Relaxed point defects in In4Sb3As (P-43m)

Each is one defect in a periodic cell, named by the atoms that it adds and removes. Nearby atoms may have rearranged, and its site needn't be the most stable one. Unless it was free, the lattice is the bulk crystal's, which may come from another functional.

V in place of one In atom (As6In23Sb18V, charge +2), relaxed in r2SCAN+rVV10:
48
Lattice="6.413 -6.413 6.413 6.413 -6.413 -6.413 6.413 12.8261 0" pbc="T T T"
As 6.502 -6.331 -6.343
V 7.912 -4.922 -4.929
In 11.276 4.883 -4.859
Sb 9.471 -6.243 -3.352
Sb 6.609 -3.341 -3.361
Sb 9.606 0.013 -3.245
Sb 6.392 3.219 -3.163
Sb 12.831 3.204 -3.239
Sb 9.607 6.441 -3.235
In 4.904 -4.886 -1.588
In 11.283 1.548 -1.554
In 14.327 4.891 -1.568
In 11.273 -11.269 -1.54
In 11.274 -4.842 -1.549
In 1.575 -1.542 -1.54
In 8.003 -1.534 -1.545
In 14.356 -1.546 -1.547
In 4.849 1.531 -1.514
In 7.985 4.875 -1.543
Sb 9.617 -9.585 -0.029
As 6.407 -6.405 0.004
As 12.819 -6.409 -0.01
Sb 3.237 -3.22 -0.031
Sb 9.608 -3.22 0.012
Sb 16.025 -3.19 -0.001
As 6.417 -0.018 -0.007
As 12.819 0.005 -0.003
Sb 9.622 3.19 0.004
As 6.417 6.403 -0.004
Sb 3.08 3.078 0.173
In 11.295 -7.965 1.526
In 4.845 -1.534 1.528
In 11.295 -1.546 1.548
In 14.345 1.591 1.537
In 11.268 4.864 1.549
In 7.983 7.948 1.538
In 7.946 -4.869 1.56
In 14.34 -4.832 1.551
In 7.997 1.494 1.56
In 4.893 4.874 1.568
Sb 9.641 -6.423 3.207
Sb 6.387 -3.188 3.216
Sb 6.431 3.175 3.182
Sb 12.803 3.225 3.234
Sb 9.621 6.406 3.221
Sb 9.638 -0.047 3.254
In 7.937 -1.579 4.901
In 11.274 1.545 4.892

V in place of one In atom (As6In23Sb18V, atomic moments summing to 1.9 μB), loosely relaxed in r2SCAN+rVV10:
48
Lattice="6.413 -6.413 6.413 6.413 -6.413 -6.413 6.413 12.8261 0" pbc="T T T"
As 6.448 -6.374 -6.375
V 7.904 -4.94 -4.941
In 11.273 4.874 -4.866
Sb 9.545 -6.293 -3.297
Sb 6.541 -3.294 -3.307
Sb 9.622 0.008 -3.216
Sb 6.396 3.204 -3.18
Sb 12.835 3.218 -3.216
Sb 9.619 6.432 -3.21
In 7.971 -7.907 -1.585
In 11.265 -4.863 -1.562
In 4.911 -4.838 -1.588
In 7.967 -1.561 -1.567
In 11.286 1.557 -1.553
In 11.283 -11.269 -1.542
In 1.554 -1.534 -1.539
In 14.378 -1.542 -1.548
In 4.83 1.56 -1.509
In 7.973 4.868 -1.549
Sb 9.62 -9.584 -0.025
As 12.81 -6.421 -0.013
Sb 3.227 -3.208 -0.02
Sb 9.622 -3.204 0.003
Sb 16.022 -3.208 0.01
As 6.402 -0.025 -0.016
As 12.828 0.005 0
Sb 9.613 3.192 0.01
As 6.405 6.404 -0.004
As 12.818 6.417 -0.007
Sb 3.124 3.122 0.121
In 7.957 -4.87 1.547
In 7.957 1.503 1.549
In 14.379 1.575 1.535
In 4.863 4.853 1.549
In 11.275 4.867 1.547
In 7.965 7.964 1.535
In 11.307 -7.986 1.568
In 14.343 -4.87 1.552
In 4.836 -1.528 1.571
In 11.287 -1.544 1.555
Sb 9.634 -6.418 3.204
Sb 6.408 -3.195 3.207
Sb 9.619 -0.026 3.234
Sb 6.43 3.199 3.201
Sb 12.822 3.215 3.215
Sb 9.624 6.422 3.207
In 7.97 -1.586 4.907
In 11.273 1.551 4.873

V in place of one In atom (As6In23Sb18V, charge -2, atomic moments summing to 3 μB), loosely relaxed in r2SCAN+rVV10:
48
Lattice="6.413 -6.413 6.413 6.413 -6.413 -6.413 6.413 12.8261 0" pbc="T T T"
V 7.795 -4.97 -4.939
In 11.289 4.868 -4.892
Sb 9.525 -6.252 -3.32
Sb 6.562 -3.252 -3.272
Sb 12.804 -3.203 -3.199
Sb 9.639 -0.011 -3.198
Sb 6.405 3.197 -3.187
Sb 12.847 3.232 -3.199
Sb 9.648 6.441 -3.222
In 8.031 -7.892 -1.593
In 11.259 -4.924 -1.566
In 4.925 -4.788 -1.589
In 14.388 -1.56 -1.572
In 11.289 1.559 -1.555
In 7.979 4.881 -1.574
In 7.92 -1.532 -1.533
In 4.802 1.605 -1.47
Sb 9.65 -9.583 -0.014
As 6.418 -6.404 -0.023
As 12.82 -6.432 0.01
Sb 3.245 -3.178 -0.002
Sb 9.62 -3.214 -0.017
Sb 16.029 -3.225 -0.002
As 0.026 -0.022 -0.009
As 6.387 0.014 0.023
As 12.83 -0.019 -0.017
Sb 9.616 3.204 0.007
As 6.409 6.419 -0.032
Sb 3.095 3.089 0.188
In 11.276 -1.562 1.545
In 14.394 1.546 1.494
In 4.85 4.844 1.495
In 11.289 4.882 1.539
In 7.954 7.989 1.506
In 11.325 -7.984 1.626
In 7.957 -4.867 1.559
In 14.366 -4.889 1.559
In 4.837 -1.493 1.636
In 7.942 1.54 1.567
Sb 9.633 -6.402 3.222
Sb 6.417 -3.199 3.23
Sb 9.595 -0.042 3.219
Sb 12.838 3.185 3.165
Sb 9.605 6.436 3.18
In 11.272 1.544 4.823
In 14.365 4.855 4.853
In 11.29 7.933 4.881
In 7.999 -1.62 4.957

V in place of one In atom (As6In23Sb18V, charge -1, atomic moments summing to 2.5 μB), loosely relaxed in r2SCAN+rVV10:
48
Lattice="6.413 -6.413 6.413 6.413 -6.413 -6.413 6.413 12.8261 0" pbc="T T T"
V 7.863 -5.018 -5.038
In 11.241 4.844 -4.862
Sb 9.544 -6.234 -3.297
Sb 6.605 -3.321 -3.322
Sb 12.822 -3.209 -3.198
Sb 9.638 -0.007 -3.195
Sb 6.403 3.201 -3.18
Sb 12.851 3.234 -3.208
Sb 9.631 6.443 -3.199
In 8.012 -7.872 -1.596
In 4.938 -4.796 -1.601
In 7.938 -1.57 -1.567
In 14.376 -1.546 -1.552
In 11.296 1.563 -1.555
In 17.658 1.557 -1.571
In 7.973 4.878 -1.551
In 11.276 -4.902 -1.544
In 4.819 1.586 -1.485
Sb 9.619 -9.577 -0.017
As 6.414 -6.396 -0.011
As 12.814 -6.444 0.016
Sb 3.247 -3.177 -0.018
Sb 9.63 -3.203 -0.005
Sb 16 -3.233 0.006
As 6.408 -0.01 -0.004
As 12.827 0.001 0.005
As 19.158 -0.025 -0.025
Sb 9.621 3.2 0.007
As 6.412 6.425 -0.01
Sb 3.138 3.126 0.167
In 14.385 1.565 1.53
In 4.868 4.86 1.527
In 11.286 4.879 1.539
In 7.967 7.994 1.509
In 11.33 -8.024 1.617
In 7.97 -4.864 1.554
In 14.353 -4.898 1.57
In 11.278 -1.552 1.56
In 4.833 -1.488 1.609
In 7.955 1.527 1.561
Sb 9.641 -6.418 3.216
Sb 6.413 -3.191 3.216
Sb 9.607 -0.03 3.233
Sb 12.827 3.21 3.199
Sb 9.595 6.422 3.175
In 7.948 -7.944 4.873
In 7.996 -1.609 4.942
In 11.269 1.551 4.856

V in place of one In atom (As6In23Sb18V, charge +1, atomic moments summing to 1.3 μB), loosely relaxed in r2SCAN+rVV10:
48
Lattice="6.413 -6.413 6.413 6.413 -6.413 -6.413 6.413 12.8261 0" pbc="T T T"
As 6.461 -6.362 -6.375
V 7.876 -4.928 -4.942
In 11.273 4.876 -4.866
Sb 9.482 -6.263 -3.312
Sb 6.57 -3.293 -3.313
Sb 9.615 0.011 -3.231
Sb 6.393 3.216 -3.171
Sb 12.832 3.221 -3.223
Sb 9.614 6.443 -3.223
In 7.946 -7.901 -1.573
In 4.899 -4.851 -1.578
In 11.271 -4.856 -1.553
In 7.979 -1.547 -1.553
In 11.288 1.557 -1.552
In 11.269 -11.261 -1.542
In 1.556 -1.534 -1.549
In 14.366 -1.545 -1.549
In 4.835 1.558 -1.499
In 7.977 4.88 -1.545
Sb 9.609 -9.579 -0.026
As 12.811 -6.417 -0.008
Sb 3.227 -3.193 -0.019
Sb 9.616 -3.209 0.011
Sb 16.018 -3.201 0.006
As 6.411 -0.012 -0.012
As 12.827 0.006 -0.004
Sb 9.613 3.197 0.004
As 6.41 6.414 -0.007
As 12.81 6.425 0.005
Sb 3.085 3.115 0.148
In 14.362 1.585 1.533
In 7.971 7.968 1.536
In 11.29 -7.975 1.551
In 7.943 -4.861 1.556
In 14.335 -4.854 1.552
In 4.843 -1.506 1.558
In 11.296 -1.535 1.554
In 7.975 1.506 1.551
In 4.881 4.869 1.552
In 11.268 4.867 1.551
Sb 9.635 -6.408 3.211
Sb 6.392 -3.181 3.215
Sb 9.616 -0.036 3.239
Sb 6.429 3.189 3.192
Sb 12.812 3.219 3.221
Sb 9.616 6.418 3.211
In 7.957 -1.58 4.911
In 11.267 1.549 4.873

V in place of one In atom (As6In23Sb18V, atomic moments summing to 1.9 μB), relaxed in HSE06:
48
Lattice="6.413 -6.413 6.413 6.413 -6.413 -6.413 6.413 12.8261 0" pbc="T T T"
As 6.44 -6.382 -6.385
V 7.907 -4.927 -4.931
In 11.272 4.868 -4.862
Sb 9.555 -6.308 -3.285
Sb 6.522 -3.278 -3.289
Sb 9.622 0.005 -3.215
Sb 6.398 3.202 -3.186
Sb 12.832 3.215 -3.214
Sb 9.619 6.426 -3.208
In 7.974 -7.919 -1.585
In 11.262 -4.859 -1.563
In 4.901 -4.84 -1.586
In 7.972 -1.562 -1.567
In 14.38 -1.549 -1.552
In 11.28 1.557 -1.555
In 7.972 4.862 -1.552
In 11.277 -11.265 -1.548
In 1.557 -1.541 -1.546
In 4.832 1.56 -1.517
Sb 9.617 -9.592 -0.018
As 6.409 -6.41 -0.008
As 12.813 -6.418 -0.009
Sb 3.224 -3.209 -0.016
Sb 9.622 -3.204 0.003
Sb 16.026 -3.207 0.007
As 6.406 -0.02 -0.013
As 12.827 0.004 -0.001
Sb 9.618 3.199 0.006
As 6.406 6.405 -0.001
Sb 3.137 3.135 0.104
In 7.961 -4.865 1.549
In 7.963 1.52 1.549
In 14.38 1.572 1.542
In 11.275 4.865 1.55
In 7.968 7.967 1.54
In 11.3 -7.986 1.567
In 14.355 -4.864 1.554
In 4.836 -1.533 1.569
In 11.283 -1.549 1.557
In 4.859 4.85 1.553
Sb 9.632 -6.417 3.203
Sb 6.41 -3.195 3.206
Sb 9.616 -0.021 3.227
Sb 6.424 3.199 3.202
Sb 12.821 3.213 3.215
Sb 9.623 6.42 3.207
In 7.972 -1.582 4.9
In 11.269 1.551 4.869

V in place of one In atom (As6In23Sb18V, charge -1, atomic moments summing to 2.5 μB), loosely relaxed in HSE06:
48
Lattice="6.413 -6.413 6.413 6.413 -6.413 -6.413 6.413 12.8261 0" pbc="T T T"
V 7.862 -5.012 -5.031
In 11.235 4.837 -4.864
Sb 9.565 -6.251 -3.274
Sb 6.581 -3.297 -3.298
Sb 12.826 -3.208 -3.2
Sb 9.635 -0.003 -3.195
Sb 6.409 3.199 -3.187
Sb 12.845 3.233 -3.206
Sb 9.631 6.439 -3.199
In 8.019 -7.888 -1.595
In 4.926 -4.792 -1.596
In 7.946 -1.569 -1.563
In 14.379 -1.553 -1.556
In 11.29 1.565 -1.557
In 7.974 4.873 -1.555
In 11.279 -4.89 -1.541
In 4.821 1.594 -1.492
Sb 9.62 -9.589 -0.009
As 6.417 -6.398 -0.016
As 12.819 -6.443 0.016
Sb 3.237 -3.178 -0.012
Sb 9.63 -3.203 0.002
Sb 16.002 -3.234 0.003
As 6.407 -0.006 -0.002
As 12.827 -0.001 0
Sb 9.623 3.206 0.006
As 6.414 6.426 -0.008
Sb 3.159 3.149 0.154
In 14.387 1.56 1.533
In 4.87 4.862 1.537
In 11.284 4.878 1.541
In 7.967 7.996 1.519
In 11.321 -8.018 1.618
In 7.971 -4.861 1.557
In 14.359 -4.892 1.568
In 11.279 -1.555 1.563
In 4.835 -1.497 1.614
In 7.958 1.538 1.557
Sb 9.636 -6.413 3.218
Sb 6.418 -3.193 3.216
Sb 9.606 -0.022 3.223
Sb 12.822 3.201 3.192
Sb 9.593 6.42 3.177
In 11.241 7.97 4.835
In 8.005 -1.605 4.931
In 11.266 1.55 4.854
In 14.359 4.867 4.859
As 12.729 6.363 6.364

V in place of one In atom (As6In23Sb18V, charge +2), relaxed in HSE06:
48
Lattice="6.413 -6.413 6.413 6.413 -6.413 -6.413 6.413 12.8261 0" pbc="T T T"
As 6.5 -6.328 -6.338
V 7.914 -4.921 -4.927
In 11.266 4.872 -4.842
Sb 9.476 -6.242 -3.355
Sb 6.607 -3.346 -3.364
Sb 9.61 0.018 -3.243
Sb 6.385 3.218 -3.162
Sb 12.83 3.198 -3.239
Sb 9.599 6.436 -3.231
In 11.27 -4.82 -1.556
In 8.024 -1.54 -1.552
In 11.279 1.552 -1.554
In 14.317 4.889 -1.578
In 11.311 7.926 -1.591
In 11.265 -11.25 -1.547
In 1.585 -1.549 -1.547
In 14.367 -1.546 -1.545
In 4.85 1.521 -1.521
In 7.983 4.864 -1.543
Sb 9.61 -9.58 -0.03
As 12.814 -6.401 -0.013
Sb 3.239 -3.222 -0.032
Sb 9.613 -3.215 0.016
Sb 16.028 -3.191 0.002
As 6.425 -0.021 -0.012
As 12.82 0.006 -0.003
Sb 9.62 3.19 0.004
As 6.414 6.401 -0.004
As 12.819 6.417 0.008
Sb 3.077 3.076 0.174
In 11.29 -7.967 1.517
In 4.847 -1.54 1.518
In 14.349 1.594 1.542
In 7.988 7.949 1.542
In 7.953 -4.863 1.558
In 14.343 -4.826 1.558
In 11.291 -1.546 1.555
In 7.999 1.502 1.562
In 4.893 4.872 1.585
In 11.261 4.854 1.554
Sb 9.641 -6.425 3.203
Sb 6.39 -3.187 3.211
Sb 6.44 3.181 3.187
Sb 12.805 3.226 3.235
Sb 9.627 6.407 3.223
Sb 9.634 -0.045 3.256
In 7.929 -1.575 4.895
In 11.271 1.55 4.888

V in place of one In atom (As6In23Sb18V, charge -2, atomic moments summing to 3.1 μB), relaxed in HSE06:
48
Lattice="6.413 -6.413 6.413 6.413 -6.413 -6.413 6.413 12.8261 0" pbc="T T T"
V 7.786 -4.963 -4.925
In 11.292 4.866 -4.898
Sb 9.537 -6.268 -3.303
Sb 6.546 -3.233 -3.25
Sb 12.801 -3.2 -3.198
Sb 9.635 -0.015 -3.198
Sb 6.409 3.195 -3.191
Sb 12.845 3.234 -3.196
Sb 9.653 6.432 -3.218
In 8.045 -7.905 -1.591
In 11.254 -4.919 -1.568
In 4.918 -4.785 -1.587
In 14.39 -1.564 -1.575
In 11.285 1.558 -1.561
In 7.98 4.878 -1.574
In 7.921 -1.53 -1.529
In 4.798 1.609 -1.479
Sb 9.649 -9.6 -0.003
As 6.422 -6.406 -0.025
As 12.821 -6.432 0.009
Sb 3.236 -3.182 0.002
Sb 9.621 -3.21 -0.015
Sb 16.029 -3.226 -0.002
As 6.388 0.024 0.028
As 12.832 -0.018 -0.016
Sb 9.62 3.206 0.001
As 6.412 6.42 -0.022
Sb 3.102 3.105 0.166
In 11.275 -1.566 1.548
In 14.398 1.541 1.507
In 4.84 4.837 1.496
In 11.289 4.877 1.538
In 7.958 7.992 1.519
In 11.321 -7.988 1.628
In 7.958 -4.859 1.56
In 14.371 -4.887 1.559
In 4.83 -1.497 1.633
In 7.946 1.555 1.569
Sb 9.627 -6.401 3.216
Sb 6.416 -3.196 3.224
Sb 9.601 -0.029 3.208
Sb 12.837 3.181 3.164
Sb 9.609 6.431 3.181
In 11.271 1.545 4.825
In 14.367 4.848 4.845
In 8.007 -1.613 4.941
In 11.292 7.936 4.875
As 12.844 6.381 6.385

V in place of one In atom (As6In23Sb18V, charge +1, atomic moments summing to 1.3 μB), loosely relaxed in HSE06:
48
Lattice="6.413 -6.413 6.413 6.413 -6.413 -6.413 6.413 12.8261 0" pbc="T T T"
As 6.446 -6.366 -6.391
V 7.892 -4.916 -4.933
In 11.278 4.884 -4.881
Sb 9.529 -6.303 -3.313
Sb 6.518 -3.268 -3.311
Sb 9.617 0.007 -3.231
Sb 6.395 3.212 -3.183
Sb 12.83 3.226 -3.226
Sb 9.627 6.439 -3.219
In 7.959 -7.904 -1.556
In 4.903 -4.835 -1.564
In 11.27 -11.264 -1.547
In 11.26 -4.853 -1.543
In 7.968 -1.56 -1.548
In 14.37 -1.556 -1.546
In 4.821 1.57 -1.505
In 11.282 1.56 -1.538
In 7.971 4.877 -1.542
Sb 9.612 -9.588 -0.023
As 6.404 -6.397 0.01
As 12.811 -6.417 -0.016
Sb 3.215 -3.197 -0.022
Sb 9.612 -3.204 0.014
Sb 16.026 -3.2 0.011
As 6.407 -0.003 -0.018
As 12.819 -0.006 0.002
Sb 9.621 3.21 0.008
As 6.401 6.411 0
Sb 3.129 3.135 0.115
In 14.362 1.573 1.539
In 4.857 4.852 1.542
In 7.966 7.969 1.537
In 11.29 -7.976 1.562
In 7.954 -4.856 1.566
In 14.342 -4.853 1.554
In 11.276 -1.553 1.561
In 4.845 -1.512 1.561
In 7.976 1.522 1.553
In 11.278 4.874 1.559
Sb 9.637 -6.407 3.197
Sb 6.394 -3.183 3.2
Sb 9.613 -0.025 3.234
Sb 6.411 3.192 3.186
Sb 12.818 3.215 3.222
Sb 9.61 6.418 3.204
In 7.97 -7.938 4.865
In 7.969 -1.591 4.911
In 11.261 1.548 4.873

Ta in place of one In atom (As6In23Sb18Ta, atomic moments summing to 1.3 μB), loosely relaxed in r2SCAN+rVV10:
48
Lattice="6.413 -6.413 6.413 6.413 -6.413 -6.413 6.413 12.8261 0" pbc="T T T"
As 6.422 -6.396 -6.394
Ta 7.91 -4.926 -4.922
In 11.257 4.86 -4.853
Sb 9.577 -6.343 -3.264
Sb 6.491 -3.256 -3.271
Sb 9.623 0.008 -3.216
Sb 6.408 3.206 -3.196
Sb 12.829 3.212 -3.211
Sb 9.614 6.427 -3.2
In 7.963 -7.928 -1.566
In 11.273 -4.857 -1.552
In 4.893 -4.845 -1.566
In 1.558 -1.542 -1.554
In 7.973 -1.548 -1.555
In 14.38 -1.541 -1.548
In 4.854 1.558 -1.529
In 11.283 1.552 -1.55
In 7.966 4.866 -1.544
Sb 9.614 -9.6 -0.016
As 12.816 -6.421 -0.017
Sb 3.218 -3.205 -0.012
Sb 9.622 -3.203 0.006
Sb 16.02 -3.213 0.006
As 6.41 -0.014 -0.012
As 12.828 0.002 -0.001
Sb 9.617 3.197 0.007
As 6.404 6.407 -0.002
As 12.819 6.415 -0.002
Sb 3.154 3.149 0.074
In 7.959 -4.872 1.544
In 14.35 -4.875 1.545
In 7.96 1.52 1.55
In 14.376 1.56 1.541
In 11.278 4.866 1.549
In 7.958 7.965 1.537
In 11.289 -7.968 1.551
In 4.86 -1.543 1.559
In 11.288 -1.542 1.554
In 4.867 4.861 1.553
Sb 9.634 -6.411 3.203
Sb 6.416 -3.202 3.205
Sb 9.625 -0.01 3.223
Sb 6.428 3.204 3.203
Sb 12.824 3.208 3.21
Sb 9.618 6.419 3.198
In 4.855 -4.853 4.855
In 7.971 -1.567 4.884
In 11.277 1.553 4.874

Ta in place of one In atom (As6In23Sb18Ta, charge -2, atomic moments summing to 1.3 μB), relaxed in r2SCAN+rVV10:
48
Lattice="6.413 -6.413 6.413 6.413 -6.413 -6.413 6.413 12.8261 0" pbc="T T T"
Ta 7.758 -5.105 -5.109
In 11.219 4.813 -4.787
Sb 9.516 -6.258 -3.338
Sb 6.589 -3.36 -3.339
Sb 12.798 -3.185 -3.172
Sb 9.638 -0.051 -3.186
Sb 6.421 3.213 -3.194
Sb 12.862 3.22 -3.164
Sb 9.606 6.442 -3.183
In 8.005 -7.858 -1.568
In 11.281 -4.945 -1.562
In 4.933 -4.814 -1.587
In 7.905 -1.582 -1.555
In 11.285 1.533 -1.551
In 1.591 -1.516 -1.542
In 14.385 -1.535 -1.545
In 4.868 1.583 -1.485
In 7.951 4.89 -1.524
Sb 9.615 -9.568 0.002
As 6.419 -6.381 0.014
As 12.833 -6.442 0.027
Sb 3.276 -3.168 -0.008
Sb 9.646 -3.214 -0.032
Sb 16.003 -3.235 0.018
As 6.446 0.023 0.022
As 12.837 0.003 0.011
Sb 9.634 3.205 0.005
As 6.398 6.445 0.002
Sb 3.094 3.053 0.131
In 11.279 -1.558 1.548
In 14.378 1.569 1.537
In 4.839 4.823 1.485
In 11.291 4.889 1.547
In 7.957 8.019 1.493
In 11.348 -8.017 1.613
In 14.375 -4.914 1.589
In 7.991 -4.845 1.557
In 4.87 -1.468 1.594
In 7.957 1.581 1.593
Sb 9.676 -6.401 3.21
Sb 6.445 -3.158 3.215
Sb 9.634 -0.004 3.219
Sb 12.848 3.236 3.208
Sb 9.586 6.445 3.167
In 4.814 -4.791 4.807
In 8.023 -1.574 4.946
In 11.295 1.574 4.855
As 12.623 6.306 6.306

Ta in place of one In atom (As6In23Sb18Ta, charge -1, atomic moments summing to 1.8 μB), relaxed in r2SCAN+rVV10:
48
Lattice="6.413 -6.413 6.413 6.413 -6.413 -6.413 6.413 12.8261 0" pbc="T T T"
Ta 7.808 -5.034 -5.042
In 11.236 4.827 -4.837
Sb 9.54 -6.267 -3.3
Sb 6.566 -3.304 -3.3
Sb 12.812 -3.197 -3.193
Sb 9.642 -0.02 -3.193
Sb 6.41 3.206 -3.185
Sb 12.851 3.222 -3.192
Sb 9.626 6.436 -3.196
In 11.237 -11.231 -1.589
In 7.998 -7.885 -1.574
In 11.285 -4.913 -1.552
In 4.923 -4.818 -1.58
In 1.576 -1.547 -1.566
In 7.939 -1.559 -1.548
In 14.377 -1.545 -1.548
In 11.293 1.548 -1.549
In 4.846 1.58 -1.49
In 7.969 4.879 -1.544
Sb 9.612 -9.581 -0.001
As 6.411 -6.399 0.004
As 12.828 -6.436 0.021
Sb 3.253 -3.181 -0.008
Sb 9.634 -3.214 -0.018
Sb 16.003 -3.234 0.007
As 6.424 0.012 0.012
As 12.828 -0.006 0.009
Sb 9.627 3.203 0.004
As 6.415 6.433 -0.011
Sb 3.127 3.114 0.137
In 7.971 -4.857 1.55
In 14.379 1.554 1.536
In 4.866 4.857 1.515
In 11.282 4.878 1.547
In 7.963 7.996 1.512
In 11.325 -8.001 1.6
In 14.366 -4.9 1.58
In 11.275 -1.559 1.556
In 4.855 -1.487 1.59
In 7.958 1.556 1.572
Sb 9.653 -6.401 3.208
Sb 6.428 -3.174 3.21
Sb 9.62 -0.011 3.222
Sb 12.831 3.211 3.198
Sb 9.594 6.43 3.18
In 8 -1.579 4.929
In 11.282 1.558 4.86
As 12.711 6.344 6.335

Ta in place of one In atom (As6In23Sb18Ta, charge +1, atomic moments summing to 0.7 μB), relaxed in r2SCAN+rVV10:
48
Lattice="6.413 -6.413 6.413 6.413 -6.413 -6.413 6.413 12.8261 0" pbc="T T T"
As 6.425 -6.387 -6.406
Ta 7.89 -4.936 -4.92
In 11.248 4.857 -4.836
Sb 6.524 -3.269 -3.257
Sb 9.538 -6.313 -3.247
Sb 9.61 0.018 -3.226
Sb 6.403 3.214 -3.191
Sb 12.831 3.207 -3.219
Sb 9.602 6.441 -3.209
In 11.249 -11.247 -1.573
In 4.883 -4.868 -1.559
In 11.277 1.553 -1.558
In 11.281 -4.835 -1.535
In 7.995 -1.529 -1.533
In 14.364 -1.531 -1.546
In 4.856 1.56 -1.528
In 7.971 4.867 -1.548
In 14.342 4.891 -1.55
Sb 9.608 -9.594 -0.014
As 12.823 -6.413 -0.009
Sb 3.216 -3.203 -0.014
Sb 9.621 -3.2 0.021
Sb 16.02 -3.196 -0.007
As 6.41 0.002 -0.009
As 12.82 0.011 -0.005
Sb 9.616 3.199 -0.002
As 6.407 6.405 -0.009
As 12.808 6.418 0.012
Sb 3.131 3.135 0.101
In 11.283 -7.957 1.534
In 7.947 -4.861 1.548
In 14.351 -4.85 1.543
In 4.852 -1.53 1.536
In 7.976 1.522 1.549
In 14.356 1.574 1.539
In 7.963 7.96 1.533
In 11.295 -1.531 1.556
In 4.888 4.882 1.578
In 11.262 4.861 1.551
Sb 9.637 -6.404 3.204
Sb 6.402 -3.178 3.209
Sb 9.626 -0.014 3.227
Sb 6.434 3.196 3.201
Sb 12.806 3.212 3.215
Sb 9.611 6.417 3.201
In 7.98 -7.964 4.844
In 7.966 -1.558 4.889
In 11.271 1.549 4.88

Ta in place of one In atom (As12In47Sb36Ta, charge +2), relaxed in r2SCAN+rVV10:
96
Lattice="6.413 12.8261 6.413 6.413 6.413 -12.8261 -6.413 12.8261 -6.413" pbc="T T T"
In 1.512 17.689 -14.376
Sb -3.2 16.03 -12.831
Sb 3.207 16.053 -12.837
As 0.009 19.247 -12.818
Sb 3.205 22.429 -12.809
In 4.864 11.283 -11.315
In 1.538 14.366 -11.284
In -1.546 17.682 -11.286
In 4.866 17.696 -11.274
In 1.546 20.786 -11.257
In 4.882 24.109 -11.277
Sb 6.52 9.543 -9.704
Sb -0.003 9.617 -9.615
Sb 3.22 12.813 -9.621
Sb -0.005 16.032 -9.595
Sb 6.413 16.031 -9.619
Sb 3.208 19.232 -9.614
Sb 0.001 22.443 -9.615
Sb 6.413 22.436 -9.616
Sb 3.211 25.644 -9.627
Sb 6.42 28.841 -9.624
In 4.865 7.923 -7.969
In 1.547 11.268 -7.965
In -1.546 14.335 -7.97
In 4.866 14.379 -7.967
In 1.557 17.694 -7.955
In 7.95 17.702 -7.961
In 4.859 20.789 -7.958
In 1.55 24.108 -7.963
In 7.958 24.109 -7.971
In 4.86 27.194 -7.96
In 8.006 11.3 -7.939
Sb 3.24 9.618 -6.425
As 0.015 12.834 -6.41
As 6.413 12.82 -6.427
As -6.359 12.873 -6.367
Sb 3.216 16.03 -6.416
Sb 9.626 16.038 -6.429
As -0.007 19.232 -6.418
As 6.406 19.238 -6.415
Sb 3.199 22.44 -6.412
Sb 9.607 22.44 -6.409
As 6.412 25.645 -6.418
Sb -3.283 15.955 -6.319
In 1.551 7.952 -4.883
In -1.541 11.277 -4.904
In 4.879 11.282 -4.864
Ta -4.915 14.339 -4.925
In 1.575 14.373 -4.872
In 7.972 14.372 -4.873
In 4.868 17.695 -4.868
In 1.547 20.785 -4.86
In 7.94 20.789 -4.872
In 4.87 24.096 -4.875
In -1.52 17.711 -4.829
In 11.26 17.671 -4.831
Sb -3.302 12.953 -3.308
Sb -3.2 6.409 -3.204
Sb 3.213 6.402 -3.197
Sb -0.003 9.637 -3.211
Sb 3.218 12.819 -3.211
Sb 0.023 16.016 -3.214
Sb 6.418 16.026 -3.219
Sb 3.203 19.23 -3.206
Sb 9.605 19.242 -3.214
Sb -0.009 22.451 -3.203
Sb 3.204 25.656 -3.228
In 1.516 4.87 -1.558
In -1.551 7.967 -1.556
In 4.865 7.967 -1.55
In 1.558 11.282 -1.554
In 4.874 14.375 -1.559
In 7.958 17.681 -1.551
In 4.87 20.779 -1.556
In 1.593 24.082 -1.572
In -1.52 14.408 -1.528
In 1.554 17.695 -1.536
In -1.537 20.786 -1.543
As 0.007 6.424 0
Sb 3.213 9.62 -0.004
As -0.001 12.809 -0.008
As 6.416 12.824 -0.01
Sb 3.217 16.024 -0.006
As 0.002 19.233 -0.002
As 6.416 19.231 -0.007
Sb 3.209 22.427 0.007
In 1.544 7.986 1.537
In 4.871 11.289 1.536
In 1.546 14.388 1.538
In 7.957 14.376 1.525
In 4.861 17.698 1.54
In 1.55 20.77 1.547
Sb 3.198 6.425 3.192
Sb 3.204 12.813 3.201
Sb 6.418 16.026 3.191
In 4.838 14.406 4.836

Ta in place of one In atom (As6In23Sb18Ta, charge +2), relaxed in HSE06:
48
Lattice="6.413 -6.413 6.413 6.413 -6.413 -6.413 6.413 12.8261 0" pbc="T T T"
As 6.459 -6.37 -6.379
Ta 7.925 -4.907 -4.923
In 11.245 4.849 -4.831
Sb 9.53 -6.313 -3.293
Sb 6.534 -3.287 -3.296
Sb 9.614 0.021 -3.236
Sb 6.404 3.22 -3.176
Sb 12.827 3.192 -3.232
Sb 9.596 6.434 -3.228
In 1.59 -1.577 -1.573
In 4.877 1.52 -1.551
In 11.275 1.552 -1.551
In 17.652 1.582 -1.57
In 14.312 4.861 -1.556
In 11.283 7.919 -1.567
In 11.287 -4.814 -1.537
In 8.032 -1.521 -1.533
In 14.362 -1.545 -1.541
In 7.985 4.864 -1.542
Sb 9.605 -9.593 -0.016
As 12.821 -6.404 -0.007
Sb 3.228 -3.223 -0.02
Sb 9.616 -3.212 0.021
Sb 16.023 -3.198 -0.008
As 6.429 -0.008 -0.005
As 12.815 0.003 -0.002
Sb 9.625 3.198 0.002
As 6.418 6.404 -0.007
As 12.819 6.414 0.01
Sb 3.138 3.138 0.096
In 11.269 -7.95 1.513
In 4.869 -1.559 1.511
In 14.344 1.58 1.542
In 7.979 7.948 1.545
In 7.953 -4.865 1.551
In 14.354 -4.832 1.555
In 11.291 -1.548 1.559
In 8.002 1.52 1.559
In 4.908 4.888 1.596
In 11.264 4.858 1.555
Sb 9.633 -6.416 3.202
Sb 6.398 -3.195 3.209
Sb 9.638 -0.029 3.238
Sb 6.44 3.185 3.192
Sb 12.799 3.213 3.223
Sb 9.615 6.398 3.215
In 7.929 -1.547 4.862
In 11.271 1.546 4.887
